Relaxed structures from a DFT study of an O vacancy near the interface of HfO2 on GaN(0001)

They can include metastable forms and reference structures, such as a clean host or a free molecule. Learned potentials proposed many of the starting structures, and made any amorphous part.

A periodic cell (Ga75H4Hf36N75O72, charge +1, net moment 1 μB), relaxed in HSE06:
262
Lattice="11.4785 0 0 -0.4415 11.47 0 0.3635 -0.1144 23.3649" pbc="T T T"
N 6.718 0.437 0.084
N 8.949 2.612 0.089
N 5.77 3.405 0.08
N 2.566 3.997 0.115
N 4.874 6.414 0.147
N 10.254 7.874 0.084
N 0.996 10.261 0.119
N 0.576 1.616 0.191
N 10.97 4.726 0.156
N 1.833 7.033 0.187
N 7.006 8.652 0.212
N 4.159 9.36 0.225
N 8.002 5.65 0.276
N 9.332 10.941 0.328
N 3.664 0.995 0.37
Ga 4.369 4.59 0.737
Ga 0.542 8.44 0.716
Ga 8.831 9.086 0.724
Ga 8.484 0.855 0.796
Ga 10.731 2.921 0.839
Ga 7.542 3.802 0.786
Ga 1.248 5.263 0.823
Ga 9.83 6.118 0.827
Ga 2.793 10.615 0.782
Ga 5.389 1.647 0.869
Ga 2.245 2.217 0.912
Ga 3.546 7.627 0.933
Ga 5.843 10.097 0.856
Ga 6.634 6.874 0.957
Ga -0.334 11.41 0.982
N 4.435 4.591 2.731
N 0.503 8.407 2.716
N 8.878 9.149 2.725
N 8.46 0.775 2.758
N 5.373 1.557 2.803
N 2.263 2.273 2.843
N 10.667 3.015 2.802
N 7.566 3.828 2.757
N 1.346 5.327 2.778
N 9.769 6.114 2.783
N 3.568 7.639 2.847
N 5.819 9.991 2.803
N 2.723 10.682 2.768
N 6.658 6.871 2.857
N -0.38 11.43 2.882
Ga 6.704 0.29 3.435
Ga 3.605 0.995 3.414
Ga 8.89 2.548 3.417
Ga 5.789 3.349 3.4
Ga 2.688 4.074 3.415
Ga 11.071 4.814 3.423
Ga 8.013 5.6 3.434
Ga 4.883 6.349 3.439
Ga 1.783 7.117 3.41
Ga 10.214 7.907 3.388
Ga 7.127 8.682 3.415
Ga 4.051 9.438 3.419
Ga 0.972 10.154 3.429
Ga 9.304 10.925 3.413
Ga 0.496 1.76 3.469
N 6.689 0.255 5.379
N 3.593 1.004 5.367
N 0.485 1.773 5.409
N 8.883 2.541 5.382
N 5.794 3.324 5.356
N 2.694 4.077 5.372
N 11.076 4.829 5.386
N 7.999 5.604 5.385
N 4.901 6.368 5.384
N 1.799 7.123 5.372
N 10.202 7.898 5.359
N 7.12 8.665 5.373
N 4.038 9.421 5.372
N 0.942 10.171 5.385
N 9.312 10.94 5.37
Ga 11.522 -0.023 5.997
Ga 8.45 0.752 6.017
Ga 5.361 1.529 5.978
Ga 2.263 2.281 5.983
Ga 10.643 3.051 6.033
Ga 7.56 3.819 6.006
Ga 4.464 4.585 5.991
Ga 1.361 5.342 6.011
Ga 9.764 6.119 6.013
Ga 6.67 6.886 6.008
Ga 3.569 7.642 5.996
Ga 0.479 8.393 6.017
Ga 8.88 9.164 6.024
Ga 5.799 9.936 6.007
Ga 2.71 10.688 5.998
N 5.366 1.517 7.924
N 2.259 2.28 7.93
N 4.472 4.587 7.934
N 2.701 10.686 7.948
N 11.517 -0.009 7.953
N 8.447 0.739 7.975
N 10.645 3.053 8.009
N 7.562 3.815 7.966
N 1.359 5.34 7.981
N 9.752 6.116 7.977
N 6.664 6.893 7.971
N 3.562 7.641 7.959
N 0.468 8.39 7.977
N 8.876 9.168 7.986
N 5.787 9.93 7.961
Ga 3.598 1.011 8.529
Ga 2.715 4.059 8.536
Ga 6.672 0.237 8.587
Ga 0.509 1.759 8.585
Ga 8.867 2.518 8.591
Ga 5.783 3.299 8.55
Ga 11.064 4.854 8.625
Ga 7.982 5.613 8.593
Ga 4.892 6.371 8.576
Ga 1.804 7.13 8.595
Ga 10.178 7.892 8.645
Ga 7.111 8.678 8.635
Ga 4.028 9.419 8.592
Ga 0.923 10.189 8.555
Ga 9.332 10.941 8.637
N 6.672 0.234 10.541
N 3.612 1.016 10.456
N 5.777 3.294 10.492
N 2.751 4.047 10.478
N 4.869 6.376 10.537
N 0.917 10.195 10.492
N 0.537 1.766 10.566
N 8.857 2.499 10.574
N 11.056 4.857 10.632
N 7.949 5.611 10.554
N 1.787 7.115 10.58
N 10.171 7.887 10.608
N 7.096 8.699 10.599
N 4.013 9.421 10.559
N 9.349 10.95 10.605
Ga 2.335 2.277 11.092
Ga 10.648 3.031 11.068
Ga 7.52 3.808 11.066
Ga 4.499 4.581 11.13
Ga 1.414 5.275 11.081
Ga 6.635 6.918 11.146
Ga 0.459 8.443 11.11
Ga 2.683 10.724 11.066
Ga 11.557 -0.029 11.232
Ga 8.417 0.682 11.181
Ga 5.357 1.518 11.15
Ga 3.556 7.65 11.17
Ga 5.755 9.969 11.247
Ga 9.678 6.133 11.305
Ga 8.867 9.172 11.342
O 10.576 2.757 12.919
O 1.904 5.172 12.893
H 8.861 9.251 12.896
O 2.516 11 12.86
O 5.272 1.415 12.954
O 2.442 2.41 13.012
O 7.474 3.724 12.953
O 4.719 4.517 13.031
O 6.297 6.938 13.005
O 0.691 8.576 12.977
O 0.322 0.011 13.109
O 8.286 0.627 13.12
O 9.252 6.23 13.095
O 3.461 7.724 13.082
O 5.622 10.014 13.13
Hf 8.79 2.502 13.885
Hf 1.595 6.973 13.851
Hf 0.618 1.82 13.999
Hf 6.469 5.187 14.114
Hf 5.173 8.245 14.139
Hf 3.938 0.762 14.184
Hf 3.146 4.077 14.197
Hf 1.265 10.13 14.324
O 0.019 5.964 14.719
Hf 6.955 11.127 14.716
O 6.91 9.045 14.94
Hf 9.499 6.174 15.028
O 1.907 0.74 15.113
O 9.067 4.076 15.073
O 3.146 10.372 15.133
O 1.415 3.315 15.222
O 2.639 5.797 15.271
O 10.469 1.754 15.358
O 3.944 2.491 15.442
O 1.54 8.218 15.429
O 5.581 0.398 15.549
O 7.777 1.719 15.537
O 7.489 6.296 15.575
O 5.986 4.139 15.738
O -0.088 10.11 15.811
O 8.589 10.72 15.923
O 4.372 8.338 16.056
O 9.726 7.924 16.247
Hf 0.728 4.901 16.347
Hf 10.774 0.123 16.706
Hf 6.001 2.242 16.702
Hf 7.865 8.825 16.663
Hf 9.386 3.089 16.908
O 10.037 5.267 16.891
Hf 3.024 7.082 16.924
Hf 4.198 10.349 16.869
Hf 2.535 2.19 17.071
O 6.251 10.172 17.098
Hf 0.074 8.532 17.181
O 2.443 4.327 17.349
O 4.666 5.824 17.256
Hf 6.669 5.463 17.402
O 0.915 6.601 17.365
O 7.54 3.471 17.544
O 0.878 1.16 17.57
O 11.388 3.55 17.598
O 3.583 0.5 17.707
O 2.164 8.913 17.794
O 6.87 7.504 17.884
O 9.826 1.397 18.036
O 4.438 2.822 18.094
O 10.656 10.142 18.201
O 6.15 0.93 18.332
O 8.191 9.552 18.661
Hf 3.83 4.743 18.802
O 8.403 5.841 18.841
O 4.468 9.815 18.846
Hf 10.333 5.589 18.901
O 3.109 6.715 19.003
O 10.733 7.571 19.083
Hf 6.398 10.581 19.147
Hf 11.536 2.233 19.206
O 5.87 4.859 19.235
O 2.134 2.731 19.319
Hf 4.355 1.144 19.625
O 10.055 3.676 19.638
Hf 7.777 7.592 19.746
Hf 2.895 8.851 19.686
Hf 9.666 10.444 19.943
O 11.427 0.529 20.312
O 8.381 0.143 20.432
O 2.359 10.636 20.355
O 6.424 8.955 20.486
O 5.736 0.059 20.72
O 5.563 2.492 20.688
O 1.414 5.116 20.81
O 1.432 7.873 20.893
O 9.09 8.64 20.881
O 3.935 4.68 20.954
O 10.083 5.863 21.069
O 4.036 7.864 21.105
Hf 6.152 4.392 21.157
O 6.84 6.459 21.207
O 11.158 9.825 21.25
O 2.965 1.448 21.3
O 11.678 2.845 21.277
O 7.933 3.395 21.276
Hf 10.904 7.783 21.264
Hf 7.118 1.327 21.493
Hf 2.144 3.322 21.451
Hf 2.684 6.417 21.527
Hf 1.035 11.351 21.598
Hf 9.997 3.895 21.69
Hf 5.756 8.047 22.122
H 3.968 0.981 22.719
H 8.266 5.768 22.651
H 9.799 10.84 22.684

A periodic cell (Ga75H4Hf36N75O72, charge +1, net moment 1 μB), relaxed in HSE06:
262
Lattice="11.4785 0 0 -0.4415 11.47 0 0.3635 -0.1144 23.3649" pbc="T T T"
N 6.712 0.428 0.093
N 8.938 2.596 0.069
N 5.774 3.371 0.068
N 2.561 3.983 0.109
N 10.966 4.716 0.147
N 4.873 6.397 0.138
N 10.245 7.869 0.095
N 0.983 10.252 0.131
N 0.566 1.594 0.185
N 1.826 7.023 0.188
N 6.997 8.646 0.218
N 4.152 9.349 0.234
N 7.998 5.64 0.276
N 9.323 10.928 0.341
N 3.654 0.979 0.368
Ga 4.371 4.569 0.725
Ga 0.538 8.431 0.725
Ga 8.819 9.078 0.74
Ga 8.476 0.842 0.801
Ga 10.722 2.906 0.826
Ga 7.541 3.789 0.781
Ga 1.245 5.252 0.822
Ga 9.826 6.108 0.829
Ga 2.781 10.601 0.788
Ga 5.38 1.624 0.881
Ga 2.237 2.202 0.906
Ga 3.542 7.61 0.935
Ga 5.837 10.09 0.865
Ga 6.629 6.865 0.955
Ga -0.344 11.392 0.998
N 4.436 4.575 2.72
N 0.502 8.393 2.722
N 8.874 9.135 2.733
N 8.458 0.761 2.763
N 5.369 1.54 2.81
N 2.259 2.259 2.838
N 10.666 3 2.79
N 7.566 3.813 2.752
N 1.347 5.314 2.775
N 9.77 6.1 2.783
N 3.567 7.624 2.848
N 5.816 9.978 2.81
N 2.72 10.668 2.774
N 6.656 6.858 2.855
N -0.384 11.417 2.893
Ga 6.702 0.275 3.443
Ga 3.6 0.981 3.419
Ga 8.891 2.534 3.415
Ga 5.788 3.335 3.397
Ga 2.689 4.059 3.412
Ga 11.073 4.798 3.418
Ga 8.011 5.587 3.432
Ga 4.882 6.333 3.438
Ga 1.781 7.103 3.415
Ga 10.213 7.894 3.392
Ga 7.123 8.667 3.423
Ga 4.049 9.423 3.425
Ga 0.97 10.14 3.438
Ga 9.3 10.91 3.424
Ga 0.494 1.748 3.471
N 6.691 0.239 5.386
N 3.593 0.99 5.37
N 0.487 1.759 5.41
N 8.889 2.524 5.376
N 5.793 3.31 5.35
N 2.697 4.065 5.37
N 11.082 4.813 5.379
N 8.002 5.59 5.382
N 4.901 6.354 5.381
N 1.8 7.109 5.377
N 10.203 7.888 5.36
N 7.121 8.649 5.377
N 4.041 9.407 5.38
N 0.944 10.156 5.391
N 9.313 10.921 5.379
Ga 8.454 0.737 6.02
Ga 5.363 1.516 5.979
Ga 2.265 2.27 5.986
Ga 10.647 3.04 6.034
Ga 7.562 3.8 5.994
Ga 4.467 4.574 5.995
Ga 1.365 5.328 6.016
Ga 9.773 6.106 6.003
Ga 6.669 6.871 6.011
Ga 3.571 7.627 6.003
Ga 0.479 8.379 6.025
Ga 8.877 9.145 6.04
Ga 5.803 9.918 6.018
Ga 2.712 10.674 6.003
Ga 11.082 11.432 6.002
N 5.372 1.505 7.924
N 2.266 2.271 7.933
N 7.569 3.789 7.944
N 4.479 4.579 7.937
N 11.52 -0.025 7.958
N 8.458 0.722 7.975
N 10.655 3.043 8.009
N 1.367 5.328 7.987
N 9.773 6.107 7.957
N 6.666 6.872 7.97
N 3.567 7.628 7.965
N 0.467 8.378 7.985
N 8.871 9.145 8.006
N 5.8 9.908 7.975
N 2.704 10.675 7.952
Ga 3.605 1.001 8.528
Ga 5.792 3.291 8.546
Ga 2.725 4.05 8.544
Ga 6.681 0.223 8.583
Ga 0.516 1.744 8.584
Ga 8.878 2.504 8.585
Ga 11.069 4.846 8.632
Ga 8.003 5.589 8.553
Ga 4.899 6.362 8.598
Ga 1.806 7.121 8.602
Ga 4.034 9.408 8.592
Ga 0.926 10.174 8.562
Ga 9.335 10.92 8.645
Ga 10.179 7.872 8.66
Ga 7.108 8.64 8.674
N 6.686 0.226 10.536
N 3.623 1.01 10.456
N 5.793 3.294 10.486
N 2.767 4.039 10.488
N 8.015 5.561 10.473
N 0.922 10.18 10.501
N 0.55 1.747 10.564
N 8.883 2.481 10.564
N 11.069 4.852 10.647
N 4.858 6.378 10.564
N 1.781 7.115 10.587
N 10.164 7.866 10.632
N 4.022 9.423 10.554
N 9.353 10.923 10.615
N 7.081 8.637 10.656
Ga 7.546 3.801 11.043
Ga 5.373 1.518 11.135
Ga 2.344 2.269 11.089
Ga 10.669 3.021 11.059
Ga 1.428 5.271 11.079
Ga 0.448 8.434 11.13
Ga 2.691 10.718 11.058
Ga 11.562 -0.044 11.236
Ga 8.434 0.678 11.167
Ga 4.521 4.578 11.151
Ga 6.666 6.798 11.244
Ga 3.55 7.661 11.177
Ga 5.765 9.96 11.239
Ga 9.659 6.111 11.323
Ga 8.855 9.146 11.365
O 5.271 1.503 12.942
O 10.642 2.762 12.918
O 7.547 3.72 12.924
O 1.925 5.186 12.892
H 8.846 9.259 12.922
O 2.525 11.007 12.853
O 2.448 2.415 13.013
O 0.596 8.579 13.012
O 0.341 -0.004 13.118
O 8.324 0.668 13.104
O 4.742 4.514 13.058
O 9.101 6.215 13.121
O 3.294 7.909 13.057
O 5.576 10.199 13.111
Hf 1.569 6.98 13.843
O 5.678 6.97 13.763
Hf 8.853 2.531 13.874
Hf 0.648 1.794 14.011
Hf 6.555 5.248 14.004
Hf 3.978 0.771 14.156
Hf 3.156 4.076 14.185
Hf 4.85 8.64 14.246
Hf 1.288 10.118 14.316
O 0.001 5.958 14.7
Hf 6.975 11.211 14.69
O 6.758 9.178 14.978
O 3.31 10.294 15.044
O 1.986 0.7 15.095
O 9.097 4.1 15.073
Hf 9.494 6.214 15.06
O 1.443 3.296 15.243
O 2.666 5.823 15.249
O 10.488 1.751 15.345
O 3.967 2.504 15.446
O 1.562 8.23 15.435
O 7.8 1.77 15.532
O 5.602 0.447 15.556
O 5.987 4.215 15.636
O 7.527 6.329 15.615
O -0.062 10.141 15.815
O 8.572 10.736 15.913
O 9.698 7.968 16.248
O 4.33 8.402 16.237
Hf 0.712 4.9 16.335
Hf 7.795 8.855 16.641
Hf 10.753 0.13 16.709
Hf 5.979 2.309 16.656
Hf 9.363 3.111 16.908
O 10.036 5.28 16.904
Hf 4.229 10.439 16.934
Hf 2.971 7.095 16.954
Hf 2.519 2.228 17.068
O 4.647 5.837 17.225
Hf 0.048 8.565 17.206
O 6.241 10.205 17.186
O 2.423 4.381 17.355
Hf 6.649 5.509 17.367
O 0.861 6.606 17.361
O 0.873 1.162 17.547
O 7.505 3.523 17.516
O 11.392 3.521 17.544
O 3.55 0.54 17.707
O 6.828 7.536 17.883
O 2.071 8.916 17.854
O 9.809 1.417 18.03
O 4.443 2.875 18.066
O 10.626 10.171 18.206
O 6.1 0.953 18.301
O 8.174 9.57 18.67
Hf 3.828 4.775 18.799
O 8.404 5.893 18.836
Hf 10.333 5.647 18.902
O 4.421 9.901 18.899
O 3.095 6.733 19.01
O 10.72 7.624 19.094
Hf 11.537 2.245 19.184
O 5.863 4.92 19.229
Hf 6.391 10.626 19.2
O 2.149 2.731 19.287
Hf 4.366 1.209 19.61
O 10.077 3.713 19.61
Hf 7.756 7.632 19.73
Hf 2.863 8.885 19.712
Hf 9.642 10.469 19.952
O 11.414 0.547 20.294
O 8.368 0.188 20.447
O 2.308 10.632 20.408
O 6.397 8.988 20.499
O 5.732 0.131 20.742
O 5.578 2.548 20.658
O 1.42 5.116 20.78
O 1.404 7.882 20.91
O 9.064 8.662 20.891
O 3.935 4.7 20.953
Hf 6.152 4.448 21.14
O 10.097 5.882 21.07
O 4.019 7.875 21.111
O 6.84 6.492 21.203
O 2.966 1.471 21.293
O 11.686 2.85 21.261
O 7.94 3.449 21.268
Hf 10.879 7.818 21.286
O 11.118 9.862 21.283
Hf 2.153 3.336 21.443
Hf 7.113 1.391 21.528
Hf 2.665 6.431 21.522
Hf 1.441 -0.082 21.624
Hf 10.008 3.913 21.673
Hf 5.743 8.056 22.128
H 3.97 0.96 22.716
H 8.267 5.76 22.651
H 9.798 10.815 22.698

A periodic cell (Ga75H4Hf36N75O72), relaxed in HSE06:
262
Lattice="11.4785 0 0 -0.4415 11.47 0 0.3635 -0.1144 23.3649" pbc="T T T"
N 6.719 0.427 0.094
N 8.947 2.597 0.079
N 5.779 3.37 0.071
N 2.568 3.981 0.105
N 4.881 6.398 0.133
N 10.249 7.867 0.093
N 0.989 10.252 0.128
N 0.57 1.593 0.195
N 10.975 4.715 0.152
N 1.833 7.022 0.17
N 7.001 8.645 0.209
N 4.158 9.35 0.224
N 8.003 5.639 0.273
N 9.329 10.929 0.336
N 3.663 0.98 0.372
Ga 4.377 4.57 0.717
Ga 0.545 8.429 0.714
Ga 8.824 9.078 0.731
Ga 8.482 0.843 0.801
Ga 10.731 2.908 0.834
Ga 7.544 3.79 0.78
Ga 1.255 5.254 0.813
Ga 9.832 6.107 0.826
Ga 2.79 10.601 0.782
Ga 5.387 1.626 0.881
Ga 2.244 2.203 0.905
Ga 6.634 6.865 0.949
Ga 3.547 7.612 0.919
Ga 5.84 10.087 0.856
Ga -0.339 11.391 0.999
N 7.571 3.82 2.749
N 4.441 4.58 2.714
N 0.507 8.398 2.712
N 8.879 9.142 2.726
N 8.464 0.768 2.762
N 5.375 1.547 2.809
N 2.265 2.265 2.836
N 10.671 3.007 2.795
N 1.352 5.32 2.768
N 9.774 6.106 2.779
N 6.662 6.864 2.848
N 3.572 7.63 2.834
N 5.822 9.984 2.802
N 2.726 10.674 2.768
N -0.38 11.421 2.892
Ga 6.707 0.28 3.442
Ga 3.606 0.987 3.416
Ga 8.894 2.542 3.417
Ga 5.793 3.343 3.398
Ga 2.695 4.066 3.408
Ga 11.078 4.806 3.418
Ga 8.016 5.594 3.43
Ga 4.886 6.34 3.432
Ga 1.788 7.11 3.407
Ga 10.218 7.901 3.387
Ga 7.128 8.673 3.417
Ga 4.055 9.428 3.418
Ga 0.977 10.144 3.432
Ga 9.304 10.916 3.423
Ga 0.5 1.754 3.47
N 5.8 3.323 5.348
N 6.696 0.251 5.382
N 3.599 1.002 5.365
N 0.491 1.769 5.407
N 8.89 2.538 5.375
N 2.702 4.075 5.363
N 11.084 4.825 5.376
N 8.006 5.603 5.375
N 4.906 6.365 5.371
N 1.806 7.121 5.364
N 10.207 7.899 5.353
N 7.125 8.66 5.366
N 4.046 9.418 5.37
N 0.949 10.168 5.382
N 9.315 10.934 5.375
Ga 11.528 -0.028 5.999
Ga 8.457 0.752 6.024
Ga 5.368 1.53 5.98
Ga 2.269 2.281 5.982
Ga 10.648 3.051 6.034
Ga 7.567 3.82 6.002
Ga 4.473 4.587 5.994
Ga 1.37 5.341 6.009
Ga 9.771 6.118 6.008
Ga 6.674 6.884 6.011
Ga 3.577 7.638 6
Ga 0.485 8.39 6.016
Ga 8.878 9.157 6.036
Ga 5.809 9.928 6.016
Ga 2.718 10.685 6
N 5.376 1.523 7.922
N 2.266 2.285 7.925
N 7.573 3.819 7.948
N 4.483 4.594 7.93
N 2.709 10.693 7.945
N 11.524 -0.012 7.95
N 8.459 0.746 7.976
N 10.654 3.055 8.004
N 1.371 5.345 7.973
N 9.769 6.123 7.958
N 6.669 6.892 7.956
N 3.572 7.646 7.954
N 0.476 8.395 7.969
N 8.871 9.164 7.992
N 5.806 9.923 7.964
Ga 3.608 1.019 8.527
Ga 5.799 3.312 8.549
Ga 2.728 4.067 8.536
Ga 6.682 0.235 8.584
Ga 0.516 1.758 8.581
Ga 8.872 2.532 8.597
Ga 11.072 4.86 8.62
Ga 7.992 5.625 8.597
Ga 4.912 6.383 8.611
Ga 1.813 7.137 8.595
Ga 10.185 7.896 8.644
Ga 4.043 9.424 8.588
Ga 0.932 10.188 8.558
Ga 9.336 10.935 8.638
Ga 7.11 8.648 8.691
N 6.683 0.245 10.531
N 3.623 1.03 10.453
N 5.799 3.319 10.486
N 2.759 4.049 10.475
N 7.998 5.618 10.507
N 4.859 6.395 10.545
N 4.031 9.446 10.543
N 0.931 10.198 10.495
N 0.546 1.76 10.557
N 8.869 2.517 10.579
N 11.082 4.86 10.618
N 1.783 7.135 10.576
N 10.178 7.906 10.6
N 7.091 8.668 10.641
N 9.358 10.95 10.602
Ga 5.378 1.544 11.123
Ga 2.338 2.285 11.086
Ga 10.667 3.038 11.059
Ga 7.539 3.866 11.075
Ga 4.514 4.608 11.119
Ga 1.43 5.29 11.062
Ga 0.455 8.452 11.127
Ga 2.701 10.732 11.051
Ga 11.564 -0.032 11.229
Ga 8.433 0.699 11.152
Ga 3.568 7.674 11.155
Ga 5.78 9.966 11.248
Ga 9.683 6.142 11.274
Ga 8.849 9.164 11.345
Ga 6.654 6.856 11.496
O 2.534 11.01 12.849
O 5.275 1.516 12.931
O 10.624 2.736 12.909
O 1.901 5.195 12.885
H 8.86 9.293 12.905
O 2.42 2.417 13.009
O 7.513 3.81 12.963
O 4.676 4.498 13.026
O 3.311 7.936 13.027
O 0.614 8.586 13.013
O 0.346 -0.02 13.113
O 8.322 0.675 13.083
O 9.349 6.276 13.08
O 5.601 10.195 13.122
Hf 8.793 2.575 13.831
Hf 1.578 6.985 13.843
Hf 0.618 1.776 14.016
Hf 6.341 5.372 14.043
Hf 3.989 0.776 14.141
Hf 3.108 4.072 14.181
Hf 4.784 8.637 14.326
Hf 1.304 10.118 14.318
O 5.115 6.741 14.541
Hf 6.977 11.183 14.638
O 0.034 5.997 14.746
Hf 9.51 6.191 15.009
O 6.73 9.12 14.967
O 3.364 10.29 15.027
O 1.996 0.682 15.085
O 9.26 4.063 15.052
O 1.416 3.275 15.254
O 2.59 5.779 15.291
O 10.501 1.701 15.355
O 3.951 2.498 15.434
O 1.627 8.236 15.43
O 5.627 0.462 15.536
O 7.809 1.781 15.498
O 7.549 6.28 15.56
O 5.989 4.171 15.679
O -0.05 10.116 15.819
O 8.573 10.709 15.872
O 9.692 7.957 16.23
Hf 0.713 4.906 16.343
O 4.289 8.496 16.369
Hf 5.999 2.315 16.638
Hf 7.808 8.841 16.619
Hf 10.751 0.106 16.702
Hf 9.39 3.085 16.875
O 10.023 5.291 16.91
Hf 4.28 10.502 16.948
Hf 2.984 7.098 16.956
Hf 2.518 2.217 17.059
O 4.649 5.831 17.249
Hf 0.032 8.54 17.218
O 6.283 10.205 17.19
O 2.414 4.342 17.379
Hf 6.665 5.483 17.352
O 0.86 6.594 17.396
O 0.862 1.163 17.539
O 7.54 3.496 17.51
O 11.372 3.538 17.58
O 3.516 0.526 17.72
O 6.869 7.506 17.858
O 2 8.887 17.901
O 9.812 1.392 18.028
O 4.441 2.85 18.066
O 10.633 10.153 18.213
O 6.059 0.903 18.284
O 8.192 9.545 18.671
Hf 3.838 4.76 18.787
Hf 10.328 5.598 18.893
O 8.393 5.838 18.855
O 4.419 9.917 18.905
O 3.101 6.725 19.024
O 10.642 7.596 19.098
Hf 11.533 2.227 19.188
O 5.88 4.879 19.211
Hf 6.404 10.603 19.205
O 2.145 2.691 19.307
Hf 4.353 1.177 19.608
O 10.073 3.683 19.644
Hf 7.8 7.609 19.711
Hf 2.86 8.891 19.704
Hf 9.647 10.452 19.955
O 11.406 0.537 20.308
O 8.368 0.173 20.443
O 2.314 10.645 20.403
O 6.407 8.951 20.469
O 5.74 0.112 20.747
O 5.575 2.527 20.656
O 1.416 5.103 20.767
O 3.943 4.697 20.945
O 1.393 7.873 20.893
O 9.058 8.663 20.92
Hf 6.162 4.43 21.119
O 10.09 5.866 21.086
O 4.016 7.883 21.118
O 6.848 6.476 21.19
O 2.97 1.459 21.32
O 0.217 2.836 21.276
O 7.941 3.426 21.274
Hf 10.871 7.799 21.28
O 11.132 9.845 21.275
Hf 2.157 3.325 21.433
Hf 7.111 1.376 21.524
Hf 2.665 6.425 21.49
Hf 1.442 -0.087 21.625
Hf 10.012 3.899 21.686
Hf 5.755 8.039 22.108
H 8.274 5.754 22.647
H 3.973 0.964 22.719
H 9.803 10.82 22.693
